Relaxed structures from a DFT study of randomly placed W vacancies in WC (P-6m2); 2.9 per 100 lattice sites, or 6% of the W sites

They can include metastable forms, forms that only their symmetry keeps from distorting, and reference structures, such as a clean host or a free molecule. Many lattices were held, and may come from another functional. Learned potentials proposed many of the starting structures, and made any amorphous part.

A periodic cell (102 C and 96 W atoms), relaxed in PBEsol with the lattice free:
198
Lattice="8.6997 -0.0073 -8.417 5.7927 10.043 5.6127 7.2502 -7.5329 8.411" pbc="T T T"
W 10.164 2.511 -5.708
W 8.704 -0.003 -5.619
C 8.799 1.641 -4.29
C 7.248 -0.842 -4.205
C 10.153 -0.846 -4.181
C 11.591 1.68 -4.219
C 10.144 4.17 -4.224
W 13.045 7.532 -2.897
W 10.129 -2.528 -2.805
W 5.8 0.02 -2.815
W 8.704 0.041 -2.818
W 11.625 -0.012 -2.808
W 10.119 2.485 -2.838
W 13.043 2.505 -2.81
W 11.588 5.016 -2.812
C 8.715 -3.251 -1.35
C 11.548 -3.323 -1.415
C 4.354 -0.857 -1.403
C 7.249 -0.838 -1.424
C 10.144 -0.844 -1.434
C 13.049 -0.778 -1.362
C 5.723 1.634 -1.368
C 8.768 1.637 -1.373
C 11.588 1.673 -1.422
C 14.497 1.664 -1.417
C 10.137 4.177 -1.42
C 13.048 4.189 -1.377
C 7.242 4.281 -1.363
C 11.603 6.697 -1.432
C 14.489 6.683 -1.396
C 13.044 9.192 -1.446
C 14.605 -3.443 -1.318
W 13.014 -2.553 -0.109
W 7.24 2.508 -0.107
W 15.95 -7.492 -0.005
W 14.509 -5.093 0.025
W 7.248 -2.512 -0.003
W 10.162 -2.493 -0.016
W 15.965 -2.528 -0.003
W 2.904 0.021 0
W 5.789 -0.007 -0.005
W 8.702 0.006 -0.013
W 11.604 0 -0.005
W 14.489 -0.012 -0.005
W 4.307 2.475 -0.017
W 10.146 2.501 -0.012
W 13.037 2.511 -0.005
W 15.949 2.503 0.006
W 8.694 5.022 -0.002
W 11.592 5.017 -0.004
W 10.145 7.527 -0.003
W 13.048 7.529 -0.019
W 15.938 7.525 0.016
W 14.488 5.011 0.103
C 8.706 -3.366 1.363
C 14.487 -3.369 1.371
C 5.795 -3.345 1.438
C 11.609 -3.268 1.399
C 17.398 -3.269 1.429
C 1.449 -0.83 1.393
C 4.348 -0.849 1.418
C 7.251 -0.838 1.398
C 10.147 -0.831 1.409
C 13.048 -0.849 1.379
C 15.936 -0.837 1.41
C 2.977 1.623 1.432
C 5.804 1.683 1.373
C 8.684 1.678 1.378
C 11.603 1.669 1.406
C 14.492 1.671 1.411
C 17.4 1.662 1.4
C 12.955 4.131 1.36
C 16.02 4.141 1.385
C 4.341 4.187 1.409
C 7.238 4.171 1.387
C 10.145 4.187 1.418
C 17.32 6.635 1.403
C 8.695 6.694 1.41
C 11.605 6.691 1.411
C 14.489 6.77 1.36
C 10.147 9.193 1.412
C 13.131 -5.885 1.459
C 15.859 -5.884 1.465
W 11.581 -5.035 2.698
W 8.706 -5.031 2.797
W 7.256 -2.524 2.807
W 10.15 -2.514 2.791
W 13.042 -2.511 2.771
W 15.944 -2.502 2.796
W 18.843 -2.463 2.795
W 2.913 0.005 2.807
W 5.805 0.008 2.802
W 8.699 0.002 2.797
W 11.598 0.002 2.802
W 14.491 -0.004 2.802
W 17.419 -0.019 2.801
W 4.359 2.514 2.797
W 7.247 2.514 2.783
W 10.145 2.509 2.803
W 13.042 2.543 2.807
W 15.956 2.527 2.806
W 18.88 2.475 2.806
W 8.693 5.016 2.808
W 11.625 4.999 2.809
W 5.804 5.055 2.81
W 7.217 7.499 2.811
W 10.15 7.524 2.811
W 13.082 7.52 2.803
W 8.703 10.03 2.806
W 14.495 -5.024 2.888
W 4.356 -2.514 2.917
W 17.361 5.023 2.922
C 12.956 -5.909 4.127
C 18.923 4.154 4.143
C 10.151 -5.857 4.198
C 5.872 -3.39 4.166
C 8.704 -3.363 4.233
C 11.599 -3.37 4.169
C 14.488 -3.266 4.18
C 18.761 -0.88 4.242
C 7.246 -0.844 4.217
C 10.147 -0.842 4.202
C 13.03 -0.849 4.209
C 15.947 -0.841 4.201
C 4.354 -0.74 4.165
C 5.807 1.674 4.209
C 8.688 1.677 4.204
C 11.599 1.666 4.205
C 14.499 1.669 4.201
C 17.392 1.672 4.203
C 15.938 4.134 4.185
C 4.347 4.196 4.208
C 7.238 4.18 4.209
C 10.147 4.188 4.208
C 8.702 6.698 4.216
C 11.6 6.693 4.203
C 7.238 9.197 4.213
C 20.292 1.742 4.273
C 12.974 4.143 4.264
C 5.874 6.644 4.261
W 14.525 4.999 5.515
W 11.639 -5.055 5.577
W 5.818 -5.011 5.63
W 7.222 -2.535 5.614
W 10.145 -2.513 5.604
W 13.075 -2.529 5.596
W 15.906 -2.532 5.598
W 5.762 -0.014 5.608
W 8.699 0.002 5.611
W 11.591 -0.008 5.627
W 14.486 -0.011 5.607
W 17.384 -0.011 5.602
W 7.243 2.513 5.613
W 10.139 2.504 5.616
W 13.036 2.503 5.618
W 15.934 2.531 5.6
W 18.845 2.558 5.602
W 5.798 5.022 5.633
W 8.699 5.02 5.629
W 11.595 5.016 5.62
W 7.256 7.52 5.625
W 10.141 7.529 5.638
W 8.715 -5.034 5.689
C 10.238 -5.908 6.949
C 7.204 -5.894 6.959
C 11.593 -3.36 6.992
C 8.687 -3.258 6.953
C 7.236 -0.849 7.003
C 10.152 -0.838 7.031
C 13.027 -0.839 7.021
C 15.943 -0.845 7.005
C 8.694 1.676 7.009
C 11.589 1.659 7.033
C 14.492 1.667 7.007
C 17.389 1.672 7.002
C 15.853 4.146 7.028
C 7.236 4.198 7.046
C 10.146 4.182 7.017
C 13.05 4.187 7.001
C 8.704 6.694 7.041
W 10.095 -2.532 8.413
W 13.05 -2.511 8.409
W 8.691 -0.006 8.416
W 14.498 -0.007 8.412
W 10.154 2.513 8.425
W 13.037 2.515 8.423
W 15.931 2.504 8.411
W 18.833 2.497 8.402
W 11.609 5.019 8.431
W 11.59 -0.009 8.509
W 8.697 5.015 8.47
C 10.077 -0.884 9.766
C 13.124 -0.888 9.775
C 11.597 1.747 9.785
C 14.489 1.664 9.82
C 13.065 4.174 9.848
C 10.139 4.183 9.865
W 13.009 2.486 11.231

A periodic cell (102 C and 96 W atoms), relaxed in PBEsol with the lattice free:
198
Lattice="-5.7925 10.0455 -2.8051 -5.7952 -0.0011 11.222 10.1468 7.5405 5.6129" pbc="T T T"
C -4.323 9.313 -1.335
W -4.36 7.521 -0.097
W -1.453 2.52 -0.008
W -2.894 5.022 -0.006
W -1.437 7.526 -0.003
W -5.799 10.047 -0.004
W -1.441 12.574 0
W -2.894 10.056 0.104
C -4.429 9.144 1.328
C -0.001 1.677 1.398
C -1.441 4.19 1.403
C 1.445 4.19 1.404
C -2.911 6.707 1.38
C -0.006 6.687 1.408
C -7.243 9.215 1.413
C -1.369 9.16 1.377
C 1.46 9.222 1.428
C 0.001 11.719 1.408
C -2.889 11.812 1.365
C 1.451 14.243 1.394
W -1.444 2.516 2.806
W 1.453 2.532 2.809
W -2.89 5.025 2.807
W -0.002 5.028 2.828
W 2.898 5.028 2.81
W 1.441 7.533 2.815
W 4.37 7.504 2.803
W -4.344 7.582 2.782
W -1.448 7.567 2.807
W -5.76 10.025 2.799
W -0.037 10.019 2.813
W -4.298 12.542 2.809
W -1.471 12.549 2.806
W 1.455 12.563 2.812
W 4.343 12.604 2.815
W 2.92 15.049 2.809
W 2.904 10.051 2.904
C 4.459 9.147 4.141
C -2.901 1.666 4.205
C 0.008 1.679 4.209
C -4.267 4.133 4.18
C -1.442 4.199 4.232
C 1.436 4.194 4.231
C 4.358 4.189 4.207
C -2.904 6.701 4.199
C 0 6.687 4.232
C 2.9 6.709 4.205
C -5.789 6.779 4.162
C -7.24 9.221 4.19
C -4.404 9.162 4.249
C 1.387 9.18 4.168
C -5.785 11.724 4.206
C 0.007 11.717 4.213
C 5.787 11.723 4.207
C 2.914 11.794 4.169
C -1.438 14.236 4.21
C 1.447 14.229 4.228
C 2.901 16.748 4.178
C 5.728 6.662 4.258
C -1.369 9.171 4.259
C 7.24 9.294 4.263
C -2.895 11.802 4.256
C 4.284 14.186 4.256
W 7.253 7.536 5.524
W -2.894 10.048 5.514
W -2.897 0 5.609
W -4.345 2.536 5.608
W -1.456 2.508 5.613
W -2.938 4.991 5.616
W 2.902 5.018 5.616
W 5.794 5.027 5.608
W -7.214 7.535 5.61
W -4.392 7.522 5.601
W -1.438 7.54 5.613
W 1.448 7.58 5.623
W 4.351 7.565 5.604
W -5.794 10.046 5.607
W 0.042 10.023 5.614
W 5.776 10.037 5.606
W -8.693 10.052 5.615
W 1.487 12.542 5.619
W 4.31 12.54 5.636
W -4.336 12.608 5.607
W -1.443 12.569 5.61
W 0.009 15.073 5.614
W 2.894 15.065 5.612
W 0.002 5.023 5.711
C -2.897 1.67 7.014
C -1.521 4.149 6.966
C 1.519 4.143 6.969
C -2.897 6.698 7.025
C 2.896 6.703 7.019
C 5.801 6.701 6.993
C 0.013 6.778 6.978
C -7.25 9.211 7.026
C -4.334 9.214 6.988
C -1.461 9.213 6.999
C 4.435 9.159 7.048
C 7.251 9.208 6.992
C -10.14 9.292 6.965
C -5.789 11.727 7.012
C -2.898 11.71 6.994
C 0.007 11.716 7.015
C 5.789 11.731 7.036
C -1.436 14.243 7.018
C 1.45 14.234 7.005
C 4.366 14.227 7.017
C -4.274 4.147 7.056
C -5.804 6.789 7.066
C 1.389 9.158 7.069
C 2.918 11.828 7.088
W -5.793 5.021 8.323
W 2.891 10.036 8.32
W -4.339 2.514 8.414
W -1.451 2.543 8.417
W -2.861 4.997 8.413
W 2.877 5.01 8.422
W -7.267 7.526 8.412
W -4.348 7.546 8.41
W -1.412 7.521 8.421
W 1.413 7.512 8.442
W 4.355 7.532 8.415
W 7.25 7.535 8.396
W -11.544 10.043 8.421
W -8.723 10.036 8.44
W -5.789 10.05 8.415
W -2.894 10.045 8.397
W -0.011 10.033 8.418
W 5.81 10.042 8.413
W -7.249 12.551 8.419
W -4.334 12.555 8.413
W -1.441 12.554 8.417
W 1.45 12.566 8.422
W -2.875 15.07 8.423
W 0.012 15.075 8.439
W 2.906 15.088 8.419
W 4.355 12.579 8.513
C 2.819 11.66 9.75
C -5.805 1.672 9.822
C -2.892 1.67 9.82
C 1.533 4.149 9.846
C -7.242 4.185 9.79
C -4.356 4.195 9.8
C -5.792 6.696 9.797
C -2.893 6.689 9.819
C 2.891 6.709 9.846
C 5.805 6.699 9.82
C -7.251 9.213 9.828
C -4.336 9.211 9.823
C -1.459 9.209 9.808
C 1.467 9.203 9.823
C 4.337 9.222 9.798
C -8.684 11.71 9.835
C -5.791 11.722 9.82
C -2.894 11.716 9.82
C 0.004 11.723 9.824
C -4.348 14.241 9.813
C -1.437 14.235 9.844
C 0.008 16.747 9.844
C -1.522 4.14 9.858
C -8.61 6.645 9.854
C 0.015 6.81 9.896
C 1.453 14.241 9.851
W -0.004 5.022 11.121
W -4.347 2.513 11.22
W -5.793 5.021 11.201
W -2.91 5.015 11.22
W -4.341 7.534 11.225
W -1.451 7.543 11.228
W 4.359 7.539 11.227
W -5.782 10.043 11.228
W -2.894 10.049 11.242
W 0.004 10.055 11.227
W 2.901 10.097 11.2
W 1.477 12.532 11.219
W -4.344 12.557 11.226
W -1.453 12.561 11.229
W -2.893 15.098 11.229
W 1.457 7.557 11.321
W 0.012 15.072 11.313
C -1.433 4.191 12.609
C -0.076 6.634 12.559
C -2.901 6.701 12.631
C 2.994 6.654 12.593
C 4.342 9.22 12.624
C 1.461 9.298 12.576
C -2.894 11.713 12.649
C -0.001 11.734 12.622
C -1.518 14.203 12.577
C 1.562 14.175 12.56
C -1.453 9.218 12.662
C 2.837 11.684 12.679
W -0.003 5.062 14.005
W 4.328 7.526 14.039
W 0.038 10.046 14.03
W 2.857 10.041 14.021
W 1.455 12.594 14.021
C 3.013 6.642 15.499

A periodic cell (102 C and 96 W atoms), relaxed in PBEsol with the lattice free:
198
Lattice="-7.2472 7.5345 5.6135 -10.1448 -7.5347 -2.805 1.4481 -7.5362 11.2276" pbc="T T T"
C -10.15 -5.863 -1.4
C -7.249 -5.782 -1.364
W -10.187 -7.537 0.001
W -8.691 -5.02 0.002
W -5.807 -5.029 0.003
W -7.255 -2.508 0
W -4.373 -2.514 0.017
W -11.606 -5.018 0.1
C -1.446 -0.744 1.336
C -8.7 -8.365 1.37
C -10.078 -5.906 1.372
C -7.246 -5.87 1.387
C -8.689 -3.355 1.421
C -5.802 -3.355 1.419
C -2.994 -3.392 1.36
C -14.485 -3.343 1.431
C -11.602 -3.276 1.378
C -7.309 -0.87 1.354
C -4.362 -0.914 1.424
C -10.141 -0.831 1.417
W -2.907 -0.043 2.708
W -8.691 -10.044 2.792
W -10.13 -7.504 2.796
W -7.243 -7.538 2.783
W -8.715 -5.044 2.801
W -5.803 -5.035 2.805
W -2.899 -4.994 2.807
W -12.99 -2.475 2.806
W -10.165 -2.522 2.806
W -7.246 -2.475 2.807
W -4.328 -2.528 2.809
W -11.614 -0.014 2.81
W -8.665 -0.028 2.813
W -7.21 2.499 2.818
W -4.382 2.518 2.809
C -3.009 1.595 4.091
C -10.148 -10.885 4.19
C -11.596 -8.38 4.169
C -8.689 -8.374 4.209
C -5.795 -8.373 4.205
C -10.071 -5.911 4.242
C -7.245 -5.87 4.204
C -4.343 -5.869 4.213
C -8.691 -3.356 4.191
C -2.963 -3.388 4.249
C -14.491 -3.345 4.188
C -11.6 -3.275 4.243
C -5.799 -3.348 4.185
C -12.98 -0.878 4.244
C -4.287 -0.871 4.24
C -10.141 -0.835 4.201
C -1.464 -0.729 4.244
C -11.597 1.672 4.204
C -8.684 1.668 4.185
C -7.247 4.184 4.231
C -13.145 -5.932 4.266
C -16.043 -0.884 4.284
C -7.308 -0.871 4.262
C -5.789 1.739 4.276
C -10.146 4.185 4.252
W -11.601 -5.033 5.513
W -1.44 -2.518 5.51
W -14.494 -0.007 5.52
W -8.698 -10.048 5.609
W -5.797 -10.044 5.616
W -10.143 -7.54 5.603
W -7.239 -7.542 5.61
W -4.344 -7.538 5.626
W -14.528 -5.041 5.602
W -8.694 -5.034 5.609
W -5.801 -5.035 5.615
W -2.906 -5.027 5.615
W -15.97 -2.54 5.607
W -13.045 -2.516 5.605
W -10.147 -2.518 5.605
W -7.251 -2.508 5.613
W -4.347 -2.515 5.602
W -11.594 -0.001 5.611
W -8.696 -0.012 5.614
W -5.802 0.003 5.611
W -2.912 0.017 5.566
W -10.148 2.508 5.624
W -7.236 2.522 5.617
W -4.321 2.496 5.606
W -5.794 5.076 5.618
W -7.232 7.49 5.621
W -8.709 5.061 5.713
C -5.791 1.737 6.947
C -8.698 -13.402 7.05
C -10.143 -10.893 7.022
C -7.252 -10.887 7.021
C -11.592 -8.372 7.019
C -8.695 -8.37 7.017
C -5.792 -8.371 7.026
C -13.036 -5.868 6.975
C -10.152 -5.859 6.998
C -7.247 -5.863 7.018
C -4.347 -5.864 7.018
C -14.488 -3.35 7.027
C -11.591 -3.359 6.996
C -8.692 -3.351 7.031
C -5.797 -3.346 7.039
C -2.893 -3.348 7
C -7.31 -0.877 6.976
C -4.285 -0.873 6.951
C -13.047 -0.836 6.999
C -10.143 -0.836 7.024
C -11.591 1.67 7.032
C -7.184 4.162 6.954
C -2.891 -8.366 7.055
C -1.449 -5.869 7.063
C -8.685 1.681 7.059
W -10.181 -12.589 8.45
W -7.217 -12.574 8.427
W -8.702 -10.057 8.425
W -11.585 -10.045 8.422
W -5.806 -10.048 8.429
W -13.039 -7.538 8.429
W -10.149 -7.533 8.42
W -7.247 -7.537 8.427
W -14.486 -5.031 8.409
W -11.594 -5.027 8.4
W -8.697 -5.021 8.419
W -5.798 -5.021 8.427
W -2.894 -5.014 8.428
W -0.006 -5.018 8.421
W -13.04 -2.514 8.41
W -10.143 -2.514 8.418
W -7.25 -2.473 8.423
W -4.341 -2.473 8.412
W -1.447 -2.514 8.395
W -11.588 -0.001 8.42
W -8.66 -0.019 8.427
W -2.921 -0.036 8.401
W -7.19 2.543 8.414
W -4.348 -7.538 8.46
W -1.448 -7.533 8.534
C -10.142 -10.897 9.836
C -7.256 -10.889 9.816
C -4.35 -10.895 9.815
C -11.601 -8.366 9.843
C -8.701 -8.376 9.825
C -5.796 -8.368 9.845
C -2.978 -8.406 9.821
C -13.039 -5.865 9.847
C -10.151 -5.856 9.81
C -7.246 -5.859 9.821
C -1.445 -5.774 9.795
C -14.493 -3.354 9.815
C -11.594 -3.354 9.818
C -8.691 -3.353 9.828
C -5.795 -3.344 9.814
C -2.902 -3.345 9.822
C -10.138 -0.831 9.829
C -8.689 1.672 9.8
C -4.342 -5.865 9.864
C -7.332 -0.882 9.883
C -4.263 -0.873 9.865
C -5.799 1.748 9.851
C -7.182 4.144 9.852
W -5.798 -0.004 11.14
W -11.594 -10.04 11.235
W -8.702 -10.049 11.236
W -10.144 -7.529 11.235
W -7.244 -7.54 11.235
W -14.491 -5.019 11.224
W -11.597 -5.016 11.226
W -8.693 -5.019 11.233
W -5.791 -5.018 11.236
W -2.874 -5.009 11.238
W -10.146 -2.511 11.239
W -7.255 -2.511 11.244
W -4.339 -2.502 11.231
W -7.242 2.505 11.22
W -4.304 -7.557 11.345
W -13.049 -7.53 11.319
W -8.697 -0.008 11.256
C -14.569 -8.405 12.58
C -11.528 -8.411 12.593
C -10.145 -5.86 12.646
C -7.238 -5.864 12.646
C -13.046 -5.762 12.586
C -4.332 -5.76 12.581
C -11.591 -3.348 12.641
C -8.696 -3.345 12.638
C -2.899 -3.333 12.61
C -7.25 -0.837 12.646
C -4.352 -0.826 12.633
C -5.798 1.66 12.591
C -1.454 -5.759 12.724
C -5.807 -3.344 12.657
W -11.627 -5.042 14.038
W -8.692 -5.029 14.044
W -4.357 -2.508 14.039
W -5.802 -0.003 14.03
W -10.153 -2.512 14.056
W -7.246 -2.514 14.073
C -7.176 -0.876 15.419
